Relaxed point defects in ZnGaNO (R3m)

Each is one defect in a periodic cell, named by the atoms that it adds and removes. Nearby atoms may have rearranged, and its site needn't be the most stable one. Unless it was free, the lattice is the bulk crystal's, which may come from another functional.

Zn in place of one O atom (Ga15N15O14Zn16, charge +2), relaxed in r2SCAN+rVV10:
60
Lattice="-4.7735 -8.268 0 4.7735 -6.4307 -5.2284 3.1824 -7.3493 5.2284" pbc="T T T"
N 0.045 -14.677 -3.341
N 1.585 -11.98 -3.334
N -0.001 -9.187 -3.262
N 3.179 -9.182 -3.274
Ga 1.583 -15.682 -2.668
Ga -0.05 -12.834 -2.681
Ga 3.217 -12.828 -2.678
Ga 1.588 -10.094 -2.71
Ga 4.769 -10.099 -2.707
Ga 3.179 -7.349 -2.705
O 3.11 -18.297 -0.815
O 1.576 -15.595 -0.791
O 4.749 -15.596 -0.809
O 0 -12.897 -0.798
O 3.11 -12.86 -0.797
O 6.239 -12.828 -0.829
O -1.549 -10.2 -0.804
O 1.593 -10.122 -0.808
O 4.759 -10.07 -0.794
O 0.13 -7.332 -0.801
O 3.247 -7.327 -0.808
O 1.614 -4.604 -0.79
Zn 4.747 -18.924 -0.075
Zn 7.547 -13.965 -0.063
Zn 0.017 -16.522 0.042
Zn 3.148 -16.475 0.009
Zn 6.335 -16.526 -0.003
Zn -1.586 -13.787 0.028
Zn 4.666 -13.763 -0.004
Zn 0.062 -11.107 0
Zn 3.198 -11.017 -0.023
Zn 6.329 -11.004 -0.021
Zn -1.129 -8.518 -0.033
Zn 1.726 -8.288 -0.019
Zn 0.019 -5.496 -0.02
Zn 1.592 -2.775 -0.024
Zn 1.549 -13.798 0.05
Zn -3.151 -7.413 0.504
N 1.579 -19.29 1.939
N 4.791 -13.774 1.946
N -3.191 -11.035 1.937
N 3.192 -11.031 1.937
N 1.59 -8.269 1.947
N -1.634 -8.248 1.894
N -0.005 -5.498 1.944
N 0.001 -16.519 2.021
N -1.578 -13.791 2.01
N 1.584 -13.791 2.023
N -0.005 -11.024 1.962
Ga 1.591 -17.466 2.507
Ga 3.207 -14.693 2.513
Ga -1.605 -11.942 2.495
Ga 1.607 -11.935 2.498
Ga 4.772 -11.943 2.524
Ga 0.017 -9.197 2.521
Ga 3.183 -9.206 2.498
Ga 1.577 -6.425 2.485
Ga 0.001 -14.697 2.654
O 1.632 -11.899 4.415
O 3.163 -9.245 4.413

Zn in place of one O atom (Ga15N15O14Zn16, charge +4), relaxed in r2SCAN+rVV10:
60
Lattice="-4.7735 -8.268 0 4.7735 -6.4307 -5.2284 3.1824 -7.3493 5.2284" pbc="T T T"
Zn 1.606 -13.784 -4.295
N 0.054 -14.672 -3.315
N 1.587 -12.002 -3.308
N 3.19 -9.195 -3.296
Ga 1.592 -10.058 -2.695
Ga 4.778 -10.112 -2.718
Ga 3.144 -7.376 -2.705
Ga 1.593 -15.745 -2.617
Ga -0.121 -12.802 -2.619
Ga 3.292 -12.795 -2.617
O 3.123 -18.337 -0.817
O 1.571 -15.598 -0.767
O 4.76 -15.605 -0.807
O -0.008 -12.889 -0.768
O 3.156 -12.845 -0.771
O 6.308 -12.839 -0.828
O -1.578 -10.15 -0.811
O 1.585 -10.125 -0.814
O 4.758 -10.109 -0.814
O 0.076 -7.336 -0.814
O 3.239 -7.335 -0.822
O 1.588 -4.591 -0.805
Zn 4.744 -18.789 0.016
Zn 3.152 -16.476 -0.001
Zn 7.508 -14.014 0.013
Zn 1.597 -13.764 -0.015
Zn 4.708 -13.773 -0.002
Zn 0.039 -11.078 -0.002
Zn 3.187 -10.994 0
Zn 6.326 -11.012 -0.019
Zn -1.112 -8.529 0.03
Zn 1.696 -8.278 -0.032
Zn 4.774 -8.319 -0.025
Zn 0.023 -5.505 -0.026
Zn 3.13 -5.511 -0.031
Zn 1.599 -2.78 -0.023
N 1.556 -19.279 1.94
N 4.79 -13.774 1.946
N -3.184 -11.053 1.936
N 3.176 -11.026 1.948
N 1.591 -8.268 1.931
N -1.634 -8.24 1.927
N 0.024 -5.501 1.932
N -0.004 -16.547 1.965
N 3.183 -16.544 1.952
N -1.592 -13.783 1.962
N 1.609 -13.779 1.974
N -0.01 -11.024 1.955
Ga 0.007 -14.703 2.192
Ga 1.592 -17.454 2.502
Ga 3.208 -14.703 2.5
Ga -1.594 -11.947 2.493
Ga 1.595 -11.931 2.489
Ga 4.749 -11.94 2.515
Ga 0.051 -9.214 2.534
Ga 3.175 -9.205 2.491
Ga 1.591 -6.439 2.485
O 1.612 -11.943 4.409
O 3.187 -9.216 4.41
Zn 1.596 -10.115 5.2

Zn in place of one O atom (Ga15N15O14Zn16, charge -2), loosely relaxed in r2SCAN+rVV10:
60
Lattice="-4.7735 -8.268 0 4.7735 -6.4307 -5.2284 3.1824 -7.3493 5.2284" pbc="T T T"
Zn 3.128 -9.32 -5.173
N 1.568 -11.985 -3.38
N -0.083 -14.726 -3.161
N -0.003 -9.193 -3.239
N 3.154 -9.208 -3.217
N 1.57 -6.429 -3.23
Ga 1.586 -15.593 -2.752
Ga 3.18 -12.864 -2.777
Ga -0.023 -12.861 -2.736
Ga 1.571 -10.167 -2.726
Ga 4.777 -10.085 -2.699
Ga 3.122 -7.387 -2.612
O 3.155 -12.812 -0.858
O 3.119 -18.335 -0.824
O 1.604 -15.653 -0.809
O 0.05 -12.965 -0.824
O 6.147 -12.831 -0.817
O -1.334 -10.491 -0.777
O 1.647 -10.151 -0.802
O 4.778 -10.049 -0.778
O 1.541 -4.503 -0.805
O 4.771 -15.648 -0.685
Zn -3.113 -8.08 -0.705
O 0.167 -7.352 -0.744
O 3.193 -7.361 -0.709
Zn 1.651 -13.83 -0.074
Zn 3.128 -5.451 -0.112
Zn 3.154 -16.565 0.027
Zn 0.034 -16.496 0.047
Zn 4.629 -13.795 0.029
Zn 3.243 -11.033 -0.005
Zn 6.35 -11.011 -0.019
Zn -3.164 -10.831 -0.032
Zn 1.678 -8.348 0.045
Zn 0.019 -5.505 -0.019
Zn 7.555 -13.815 0.126
Zn 0.221 -11.218 0.074
Zn -1.169 -8.611 0.123
N -1.673 -13.711 1.84
N 1.573 -19.264 1.94
N 1.661 -13.736 1.875
N -3.206 -10.997 1.947
N -0.016 -5.48 1.942
N -0.002 -16.456 2.04
N 0.034 -11.033 2.024
N 3.193 -10.993 1.961
N 1.592 -8.264 2.004
N -1.505 -8.305 2.089
Ga -0.021 -14.463 2.459
Ga -1.623 -11.904 2.493
Ga 4.776 -11.923 2.525
Ga 1.569 -6.406 2.501
Ga 1.595 -17.433 2.615
Ga 3.159 -14.717 2.583
Ga 1.635 -11.944 2.561
Ga 0.057 -9.213 2.647
Ga 3.186 -9.163 2.563
O 1.554 -12.033 4.458
O 3.023 -9.254 4.459
Zn -0.13 -13.092 5.015

Zn in place of one O atom (Ga15N15O14Zn16, charge +3, atomic moments summing to 0.6 μB), relaxed in r2SCAN+rVV10:
60
Lattice="-4.7735 -8.268 0 4.7735 -6.4307 -5.2284 3.1824 -7.3493 5.2284" pbc="T T T"
N 0.047 -14.675 -3.306
N 1.585 -11.994 -3.304
N 0 -9.192 -3.269
N 3.185 -9.19 -3.283
Ga 1.591 -10.079 -2.701
Ga 4.775 -10.108 -2.714
Ga 3.162 -7.365 -2.702
Ga 1.589 -15.711 -2.637
Ga -0.086 -12.821 -2.638
Ga 3.254 -12.813 -2.639
O 3.119 -18.319 -0.817
O 1.574 -15.599 -0.772
O 4.756 -15.603 -0.808
O -0.004 -12.888 -0.771
O 3.148 -12.851 -0.776
O 6.285 -12.84 -0.827
O -1.567 -10.171 -0.807
O 1.591 -10.122 -0.81
O 4.765 -10.099 -0.805
O 0.092 -7.335 -0.807
O 3.239 -7.336 -0.81
O 1.592 -4.595 -0.798
Zn 4.746 -18.865 -0.024
Zn 3.156 -16.477 0.004
Zn 7.562 -13.977 -0.02
Zn 1.588 -13.774 0.004
Zn 4.704 -13.775 -0.001
Zn 0.047 -11.078 0
Zn 3.193 -11.003 -0.01
Zn 6.336 -11.016 -0.017
Zn -1.167 -8.5 -0.01
Zn 1.696 -8.283 -0.026
Zn 4.781 -8.3 -0.006
Zn 0.014 -5.504 -0.021
Zn 3.148 -5.512 -0.019
Zn 1.593 -2.773 -0.022
Zn -3.165 -7.364 0.751
N 1.569 -19.287 1.943
N 4.792 -13.775 1.95
N -3.187 -11.042 1.939
N 3.184 -11.029 1.943
N 1.591 -8.27 1.939
N -1.633 -8.244 1.929
N 0.009 -5.502 1.94
N -0.002 -16.547 1.982
N -1.593 -13.784 1.975
N 1.607 -13.78 1.989
N -0.007 -11.025 1.959
Ga 0.006 -14.703 2.311
Ga 1.595 -17.465 2.506
Ga 3.212 -14.701 2.508
Ga -1.599 -11.941 2.495
Ga 1.601 -11.928 2.496
Ga 4.759 -11.942 2.519
Ga 0.03 -9.204 2.525
Ga 3.173 -9.209 2.498
Ga 1.581 -6.437 2.488
O 1.62 -11.92 4.412
O 3.175 -9.227 4.413
Zn 1.579 -10.103 5.214

Zn in place of one O atom (Ga15N15O14Zn16, charge -1, atomic moments summing to 0.7 μB), loosely relaxed in r2SCAN+rVV10:
60
Lattice="-4.7735 -8.268 0 4.7735 -6.4307 -5.2284 3.1824 -7.3493 5.2284" pbc="T T T"
Zn 3.129 -9.313 -5.169
N 1.575 -11.982 -3.371
N -0.001 -9.196 -3.248
N 3.158 -9.214 -3.213
N 1.583 -6.436 -3.242
N -0.088 -14.738 -3.135
Ga 3.186 -12.86 -2.767
Ga 1.577 -15.609 -2.744
Ga -0.016 -12.874 -2.745
Ga 1.571 -10.162 -2.719
Ga 4.78 -10.098 -2.694
Ga 3.117 -7.398 -2.594
O 3.161 -12.813 -0.856
O 3.138 -18.351 -0.811
O 1.598 -15.642 -0.805
O 0.019 -12.906 -0.826
O 6.193 -12.856 -0.805
O -1.445 -10.297 -0.779
O 1.611 -10.152 -0.799
O 4.783 -10.064 -0.775
O 0.139 -7.358 -0.775
O 1.578 -4.541 -0.812
O 4.773 -15.649 -0.692
O 3.187 -7.379 -0.695
Zn -3.174 -7.946 -0.614
Zn 1.623 -13.8 -0.095
Zn 3.155 -5.484 -0.084
Zn 3.148 -16.556 0.015
Zn 0.036 -16.512 0.046
Zn 4.637 -13.789 0.018
Zn 0.117 -11.154 0.045
Zn 3.222 -11.026 -0.015
Zn 6.355 -11.031 -0.024
Zn -3.19 -10.939 -0.02
Zn 1.663 -8.351 0.046
Zn 0.033 -5.508 -0.024
Zn 7.52 -13.94 0.159
Zn -1.15 -8.527 0.16
N 1.584 -19.279 1.939
N -1.649 -13.736 1.871
N 1.666 -13.739 1.855
N 3.207 -10.995 1.948
N -0.003 -5.494 1.938
N 0.011 -16.464 2.042
N -3.196 -11.013 1.953
N 0.025 -11.038 2.007
N 1.592 -8.278 2.004
N -1.523 -8.305 2.086
Ga 3.172 -14.711 2.541
Ga 0.013 -14.498 2.453
Ga -1.614 -11.924 2.503
Ga 1.64 -11.942 2.522
Ga 4.781 -11.935 2.513
Ga 1.58 -6.424 2.508
Ga 1.599 -17.453 2.557
Ga 0.053 -9.224 2.644
Ga 3.196 -9.17 2.558
O 1.598 -12.004 4.427
O 3.057 -9.303 4.451
Zn -0.052 -12.96 5.051

Zn in place of one N atom (Ga15N14O15Zn16, charge +1), loosely relaxed in r2SCAN+rVV10:
60
Lattice="-4.7735 -8.268 0 4.7735 -6.4307 -5.2284 3.1824 -7.3493 5.2284" pbc="T T T"
Zn 3.179 -9.154 -5.211
Zn 0.161 -14.628 -5.125
N 1.653 -11.918 -3.306
N -0.022 -9.198 -3.251
N 3.15 -9.208 -3.244
Ga 1.644 -15.574 -3.014
Ga 0.049 -12.843 -2.979
Ga 3.229 -12.839 -2.721
Ga 1.56 -10.12 -2.683
Ga 4.766 -10.092 -2.71
Ga 2.965 -7.455 -2.577
Zn -0.081 -14.748 -1.501
O 3.171 -18.343 -0.77
O 1.576 -15.56 -0.846
O 0.043 -12.899 -0.835
O 3.271 -12.82 -0.807
O -1.577 -10.137 -0.765
O 1.56 -10.142 -0.77
O 4.783 -10.133 -0.797
O 0.014 -7.345 -0.783
O 1.563 -4.576 -0.807
O 4.738 -15.637 -0.742
O 6.448 -12.904 -0.717
O 3.057 -7.439 -0.523
Zn 3.148 -16.528 0.013
Zn 4.83 -13.797 -0.008
Zn -0.014 -11.064 0.019
Zn 3.176 -11 0.012
Zn 6.373 -11.045 -0.043
Zn -1.574 -8.262 -0.045
Zn -0.008 -5.519 0.007
Zn 1.568 -2.751 -0.036
Zn 1.772 -13.68 0.054
Zn 1.456 -8.363 0.125
Zn 4.746 -8.436 0.123
Zn 3.012 -5.465 0.107
N 1.585 -19.316 1.933
N -3.196 -11.016 1.939
N -1.508 -8.232 1.934
N 0.016 -16.545 2.04
N -1.6 -13.758 2.027
N 1.595 -13.754 1.968
N 4.717 -13.791 1.955
N 0 -11.029 1.983
N 3.193 -11 1.98
N 0.046 -5.497 1.974
N 1.581 -8.281 2.069
Ga 0.009 -14.68 2.506
Ga 3.139 -14.715 2.541
Ga 4.766 -11.958 2.512
Ga 1.604 -11.921 2.546
Ga 1.6 -17.484 2.561
Ga -1.596 -11.915 2.555
Ga 0.002 -9.207 2.585
Ga 3.179 -9.175 2.596
Ga 1.603 -6.445 2.589
O 0.088 -14.633 4.392
O 1.628 -11.895 4.451
O 3.173 -9.117 4.513
Zn 0.037 -12.819 5.172

Zn in place of one N atom (Ga15N14O15Zn16, charge +3), loosely relaxed in r2SCAN+rVV10:
60
Lattice="-4.7735 -8.268 0 4.7735 -6.4307 -5.2284 3.1824 -7.3493 5.2284" pbc="T T T"
N 1.622 -11.922 -3.282
N 3.18 -9.225 -3.281
N -0.006 -9.179 -3.239
Ga 1.863 -15.771 -2.742
Ga 3.195 -12.853 -2.7
Ga -0.014 -12.587 -2.749
Ga 1.577 -10.099 -2.677
Ga 4.772 -10.122 -2.699
Ga 2.927 -7.48 -2.744
Zn 0.007 -14.705 -1.693
O 3.172 -18.352 -0.758
O 1.551 -15.593 -0.781
O 4.752 -15.614 -0.776
O -0.007 -12.912 -0.782
O 3.187 -12.84 -0.795
O -1.574 -10.123 -0.757
O 1.591 -10.103 -0.773
O 4.764 -10.118 -0.794
O 0.042 -7.347 -0.763
O 3.228 -7.325 -0.781
O 1.57 -4.594 -0.794
O 6.363 -12.864 -0.732
Zn 3.214 -16.546 0.039
Zn 4.753 -13.781 -0.027
Zn 0.012 -10.994 0.038
Zn 3.177 -11.017 0.017
Zn 6.357 -11.009 -0.022
Zn -1.546 -8.269 -0.022
Zn 1.571 -8.293 0.05
Zn -0.017 -5.513 0.013
Zn 1.605 -2.774 -0.019
Zn 1.725 -13.696 0.12
Zn 4.77 -8.425 0.126
Zn 3.038 -5.44 0.123
N 1.54 -19.252 1.949
N 4.713 -13.757 1.94
N -1.528 -8.25 1.949
N -0.009 -16.529 2.037
N -1.601 -13.794 2.037
N 1.577 -13.77 2.027
N -3.169 -11.086 1.952
N 0.005 -11.03 1.987
N 3.177 -11.021 1.978
N 1.619 -8.264 2.003
N 0.002 -5.514 1.978
Ga 4.75 -11.935 2.532
Ga 0.055 -9.198 2.544
Ga 1.583 -17.417 2.57
Ga -0.002 -14.692 2.552
Ga 3.143 -14.702 2.569
Ga -1.554 -11.968 2.567
Ga 1.598 -11.93 2.56
Ga 3.181 -9.206 2.561
Ga 1.568 -6.436 2.556
O 0.017 -14.696 4.495
O 1.597 -11.94 4.46
O 3.179 -9.195 4.5
Zn 3.193 -7.35 5.022
Zn 0.012 -12.832 5.203
Zn 1.565 -10.123 5.206

Zn in place of one N atom (Ga15N14O15Zn16, charge +5), loosely relaxed in r2SCAN+rVV10:
60
Lattice="-4.7735 -8.268 0 4.7735 -6.4307 -5.2284 3.1824 -7.3493 5.2284" pbc="T T T"
Zn 1.456 -13.877 -4.024
N 1.558 -12.033 -3.265
N 3.157 -9.229 -3.27
N -0.034 -9.209 -3.21
Ga 1.549 -10.093 -2.66
Ga 4.748 -10.116 -2.667
Ga 3.278 -12.804 -2.554
Ga 2.85 -7.543 -2.557
Ga 1.921 -15.924 -2.436
Ga -0.131 -12.445 -2.446
O 3.101 -18.327 -0.784
O 4.721 -15.608 -0.771
O 6.26 -12.818 -0.801
O -1.578 -10.188 -0.778
O 1.579 -10.149 -0.778
O 4.738 -10.104 -0.778
O 0.063 -7.35 -0.768
O 3.207 -7.354 -0.773
O 1.58 -4.612 -0.761
O 1.554 -15.609 -0.698
O -0.022 -12.902 -0.705
O 3.146 -12.874 -0.72
Zn 4.737 -19.048 -0.096
Zn -1.36 -8.417 -0.085
Zn 6.33 -16.535 -0.008
Zn 4.734 -13.791 0.025
Zn 3.185 -11.027 0.03
Zn 6.316 -11 -0.003
Zn 1.614 -8.314 0.036
Zn 4.743 -8.318 0.041
Zn -0.019 -5.509 -0.011
Zn 3.116 -5.534 0.034
Zn 1.593 -2.791 -0.006
Zn 3.187 -16.529 0.083
Zn 1.587 -13.771 0.069
Zn 0.022 -11.027 0.082
N -0.028 -5.49 1.95
N 1.509 -19.29 1.96
N -0.056 -16.541 1.998
N -1.612 -13.819 1.995
N 1.565 -13.79 2.02
N 4.749 -13.776 1.974
N -3.21 -11.072 1.957
N 3.154 -11.063 1.972
N -0.032 -11.039 2.016
N 1.572 -8.268 1.991
N -1.657 -8.244 1.967
Ga 1.518 -17.42 2.541
Ga -0.014 -14.713 2.493
Ga -1.588 -12.016 2.531
Ga 1.58 -11.956 2.547
Ga 3.158 -9.257 2.493
Ga 1.536 -6.414 2.473
Ga 3.131 -14.706 2.554
Ga 4.715 -11.955 2.577
Ga 0.063 -9.236 2.577
O 3.168 -9.263 4.445
O -0.028 -14.723 4.519
O 1.595 -11.926 4.456
Zn 3.013 -7.422 4.647

Zn in place of one N atom (Ga15N14O15Zn16, charge -1), loosely relaxed in r2SCAN+rVV10:
60
Lattice="-4.7735 -8.268 0 4.7735 -6.4307 -5.2284 3.1824 -7.3493 5.2284" pbc="T T T"
Zn 1.572 -12.006 -5.204
Zn 3.224 -9.191 -5.161
Zn 0.024 -14.838 -3.626
N -1.552 -12.001 -3.203
N 1.606 -11.934 -3.23
N -0.018 -9.214 -3.181
N 3.135 -9.224 -3.192
Ga 3.232 -12.814 -2.717
Ga 4.782 -10.044 -2.668
Ga 1.569 -10.126 -2.642
Ga 2.963 -7.366 -2.636
Ga 1.879 -15.51 -2.53
Ga 0.085 -12.843 -2.476
O 6.24 -12.792 -0.917
O 3.213 -12.866 -0.809
O -1.617 -10.101 -0.75
O 4.809 -10.108 -0.756
O 1.585 -4.56 -0.764
O 3.184 -18.383 -0.746
O 4.808 -15.622 -0.71
O 1.576 -10.113 -0.73
O -0.071 -7.356 -0.743
O 3.113 -7.383 -0.698
O 1.704 -15.644 -0.648
O 0.011 -12.776 -0.601
Zn 0.013 -16.52 -0.05
Zn 3.202 -11.046 -0.051
Zn 1.624 -19.337 0.046
Zn 1.647 -13.753 0.001
Zn 4.809 -13.774 0.05
Zn -1.71 -8.261 0.046
Zn 1.506 -8.274 0.022
Zn -0.025 -5.487 -0.049
Zn 3.162 -5.509 -0.03
Zn 3.273 -16.588 0.095
Zn -3.224 -10.963 0.06
Zn -0.032 -10.934 0.096
N 0.029 -16.549 1.929
N 1.56 -13.758 1.943
N -1.608 -13.734 1.944
N 3.191 -11.077 1.899
N -0.002 -5.421 1.908
N 4.592 -13.785 2.007
N 0.02 -10.99 2.047
N -3.161 -10.933 2.046
N -1.367 -8.211 1.989
N 1.665 -8.238 1.981
Ga -0.01 -14.682 2.426
Ga 3.227 -9.252 2.393
Ga 1.555 -6.371 2.424
Ga 4.766 -11.967 2.55
Ga 1.599 -11.948 2.546
Ga 1.582 -17.49 2.563
Ga 3.066 -14.725 2.576
Ga -1.575 -11.918 2.571
Ga 0.132 -9.169 2.615
O 0.033 -14.656 4.307
O 3.17 -9.405 4.266
O 1.552 -11.945 4.456
Zn 3.104 -7.448 4.679

Zn in place of one N atom (Ga15N14O15Zn16, charge -3), loosely relaxed in r2SCAN+rVV10:
60
Lattice="-4.7735 -8.268 0 4.7735 -6.4307 -5.2284 3.1824 -7.3493 5.2284" pbc="T T T"
Zn 3.249 -9.206 -5.165
Zn 1.577 -12.047 -5.145
Zn 0.185 -14.638 -3.572
N 1.623 -11.857 -3.187
N 0.011 -9.166 -3.156
N 3.183 -9.214 -3.204
Ga 3.161 -12.884 -2.691
Ga 4.792 -10.109 -2.681
Ga 3.142 -7.333 -2.715
Ga 1.755 -15.768 -2.557
Ga -0.066 -12.697 -2.586
Ga 1.612 -10.073 -2.615
O 6.195 -12.767 -0.952
O 3.195 -12.886 -0.779
O 4.797 -10.127 -0.763
O 1.566 -4.558 -0.769
O 3.216 -18.416 -0.721
O 4.833 -15.633 -0.697
O -1.626 -10.062 -0.732
O 1.582 -10.074 -0.7
O -0.084 -7.35 -0.749
O 3.126 -7.353 -0.749
O 1.746 -15.71 -0.61
O -0.012 -12.706 -0.633
Zn 1.57 -13.795 -0.088
Zn 3.195 -11.055 -0.055
Zn 4.783 -8.252 -0.091
Zn 3.181 -5.486 -0.063
Zn 1.525 -8.225 0.007
Zn -0.034 -5.49 -0.041
Zn 1.631 -19.349 0.071
Zn 3.308 -16.617 0.117
Zn 4.805 -13.775 0.051
Zn -3.224 -10.954 0.087
Zn -0.037 -10.901 0.105
Zn -1.735 -8.25 0.104
N -0.003 -16.509 1.896
N -1.586 -13.81 1.915
N 1.578 -13.764 1.898
N 3.173 -11.068 1.898
N -0.05 -5.5 1.909
N 1.5 -19.14 2.023
N 4.681 -13.759 2.017
N -3.077 -11.189 2.034
N -1.439 -8.295 2.046
N 1.64 -8.265 1.976
N 0.027 -11.018 2.059
Ga 0.009 -14.691 2.431
Ga 3.225 -9.237 2.391
Ga 1.548 -6.396 2.402
Ga 1.608 -11.963 2.531
Ga 4.771 -11.922 2.545
Ga 1.557 -17.36 2.58
Ga 3.122 -14.675 2.56
Ga -1.511 -12.031 2.592
Ga 0.099 -9.19 2.622
O 0.03 -14.672 4.308
O 3.185 -9.383 4.264
O 1.548 -11.96 4.444
Zn 3.018 -7.437 4.775

Zn in place of one N atom (Ga15N14O15Zn16, charge +2, atomic moments summing to 0.7 μB), loosely relaxed in r2SCAN+rVV10:
60
Lattice="-4.7735 -8.268 0 4.7735 -6.4307 -5.2284 3.1824 -7.3493 5.2284" pbc="T T T"
N 1.639 -11.921 -3.295
N -0.013 -9.187 -3.252
N 3.165 -9.22 -3.265
Ga 1.748 -15.67 -2.881
Ga 0.014 -12.711 -2.856
Ga 3.213 -12.848 -2.712
Ga 1.566 -10.111 -2.684
Ga 4.771 -10.111 -2.708
Ga 2.93 -7.474 -2.665
Zn -0.059 -14.735 -1.591
O 3.171 -18.345 -0.765
O 1.556 -15.583 -0.83
O 4.746 -15.624 -0.764
O 0.008 -12.907 -0.818
O 3.226 -12.832 -0.802
O -1.572 -10.13 -0.762
O 1.577 -10.123 -0.775
O 4.773 -10.132 -0.799
O 0.034 -7.347 -0.775
O 1.563 -4.58 -0.8
O 6.418 -12.891 -0.718
O 3.148 -7.378 -0.657
Zn 3.178 -16.531 0.016
Zn 6.352 -16.527 -0.007
Zn 4.796 -13.788 -0.023
Zn 0 -11.031 0.025
Zn 3.175 -11.01 0.016
Zn 6.369 -11.033 -0.034
Zn -1.557 -8.265 -0.036
Zn -4.674 -8.223 0.019
Zn -0.013 -5.518 0.012
Zn 1.581 -2.752 -0.032
Zn 1.747 -13.692 0.082
Zn 4.767 -8.446 0.128
Zn 1.522 -8.328 0.087
Zn 3.016 -5.439 0.125
N 1.559 -19.282 1.94
N 4.709 -13.771 1.944
N -3.181 -11.054 1.942
N -1.513 -8.241 1.939
N 0.006 -16.538 2.038
N -1.599 -13.775 2.036
N 1.582 -13.764 1.992
N 0.004 -11.031 1.982
N 3.184 -11.006 1.981
N 1.604 -8.271 2.032
N 0.027 -5.51 1.979
Ga 0.001 -14.69 2.534
Ga 4.754 -11.943 2.523
Ga 1.595 -17.449 2.566
Ga 3.137 -14.708 2.553
Ga -1.574 -11.94 2.561
Ga 1.602 -11.927 2.553
Ga 0.033 -9.203 2.56
Ga 3.182 -9.185 2.588
Ga 1.591 -6.443 2.582
O 0.057 -14.665 4.442
O 1.613 -11.918 4.456
O 3.172 -9.14 4.512
Zn 0.024 -12.828 5.184

Zn in place of one N atom (Ga15N14O15Zn16, charge +4, atomic moments summing to 0.7 μB), loosely relaxed in r2SCAN+rVV10:
60
Lattice="-4.7735 -8.268 0 4.7735 -6.4307 -5.2284 3.1824 -7.3493 5.2284" pbc="T T T"
Zn 1.302 -13.958 -3.941
N 1.573 -12.012 -3.267
N 3.169 -9.224 -3.27
N -0.022 -9.203 -3.222
Ga 1.556 -10.101 -2.667
Ga 4.753 -10.127 -2.67
Ga 3.26 -12.815 -2.591
Ga 2.909 -7.51 -2.59
Ga 1.834 -15.881 -2.478
Ga -0.126 -12.538 -2.486
O 3.127 -18.348 -0.773
O 4.734 -15.609 -0.776
O 6.262 -12.823 -0.802
O -1.586 -10.155 -0.769
O 1.584 -10.135 -0.779
O 4.746 -10.104 -0.776
O 0.056 -7.346 -0.774
O 3.214 -7.347 -0.782
O 1.589 -4.608 -0.764
O 1.566 -15.622 -0.7
O -0.025 -12.88 -0.704
O 3.143 -12.873 -0.739
Zn 4.758 -19.111 -0.072
Zn -1.41 -8.364 -0.067
Zn 6.328 -16.545 -0.01
Zn 4.725 -13.79 0.017
Zn 3.181 -11.03 0.02
Zn 6.327 -11.006 0.003
Zn 1.612 -8.301 0.021
Zn 4.747 -8.313 0.048
Zn -0.013 -5.505 -0.012
Zn 3.129 -5.53 0.043
Zn 1.597 -2.784 0
Zn 3.195 -16.542 0.063
Zn 1.582 -13.775 0.057
Zn 0.013 -11.009 0.064
N -0.02 -5.5 1.95
N 1.513 -19.273 1.968
N -0.046 -16.539 2.006
N -1.606 -13.817 2.003
N 1.569 -13.791 2.013
N 4.756 -13.769 1.97
N -3.199 -11.087 1.967
N 3.155 -11.057 1.967
N -0.028 -11.034 2.006
N 1.571 -8.272 1.981
N -1.645 -8.243 1.963
Ga -0.009 -14.711 2.523
Ga 3.145 -14.706 2.548
Ga -1.58 -12.005 2.544
Ga 1.577 -11.953 2.539
Ga 3.157 -9.245 2.494
Ga 1.547 -6.424 2.483
Ga 1.538 -17.418 2.55
Ga 4.72 -11.946 2.569
Ga 0.033 -9.221 2.56
O 1.595 -11.932 4.449
O 3.168 -9.268 4.439
O -0.016 -14.713 4.541
Zn 3.005 -7.434 4.754

Zn in place of one N atom (Ga15N14O15Zn16, charge -2, atomic moments summing to 0.7 μB), loosely relaxed in r2SCAN+rVV10:
60
Lattice="-4.7735 -8.268 0 4.7735 -6.4307 -5.2284 3.1824 -7.3493 5.2284" pbc="T T T"
Zn 1.574 -12.034 -5.172
Zn 3.234 -9.211 -5.167
Zn 0.12 -14.697 -3.585
N -1.627 -11.878 -3.204
N 1.62 -11.885 -3.207
N 0 -9.189 -3.17
N 3.165 -9.218 -3.204
Ga 3.194 -12.856 -2.703
Ga 4.79 -10.081 -2.678
Ga 3.059 -7.348 -2.7
Ga 1.597 -10.089 -2.629
Ga 1.825 -15.658 -2.544
Ga 0.004 -12.73 -2.525
O 6.202 -12.779 -0.935
O 3.194 -12.874 -0.794
O 4.801 -10.116 -0.762
O 1.577 -4.561 -0.767
O 3.202 -18.407 -0.733
O 4.821 -15.63 -0.702
O -1.621 -10.077 -0.74
O 1.583 -10.089 -0.716
O -0.074 -7.354 -0.746
O 3.124 -7.365 -0.74
O 1.727 -15.684 -0.629
O -0.002 -12.73 -0.616
Zn 0.006 -16.519 -0.074
Zn 3.198 -11.049 -0.051
Zn 1.601 -13.78 -0.045
Zn 4.791 -13.776 0.047
Zn 1.527 -8.243 0.013
Zn -0.028 -5.491 -0.044
Zn 3.175 -5.501 -0.049
Zn 1.623 -19.342 0.056
Zn 3.291 -16.61 0.105
Zn -3.219 -10.964 0.072
Zn -0.031 -10.905 0.103
Zn -1.717 -8.252 0.074
N 0.011 -16.528 1.91
N -1.597 -13.78 1.927
N 1.566 -13.766 1.921
N 3.181 -11.073 1.901
N -0.028 -5.466 1.908
N 4.636 -13.77 2.01
N -3.107 -11.081 2.039
N -1.403 -8.26 2.02
N 1.655 -8.255 1.979
N 0.027 -11.007 2.055
Ga -0.003 -14.691 2.436
Ga 3.228 -9.245 2.397
Ga 1.55 -6.388 2.412
Ga 1.605 -11.96 2.538
Ga 4.768 -11.943 2.547
Ga 1.566 -17.414 2.573
Ga 3.094 -14.7 2.568
Ga -1.536 -11.986 2.58
Ga 0.119 -9.182 2.619
O 0.024 -14.673 4.315
O 3.177 -9.391 4.273
O 1.549 -11.96 4.45
Zn 3.033 -7.448 4.742
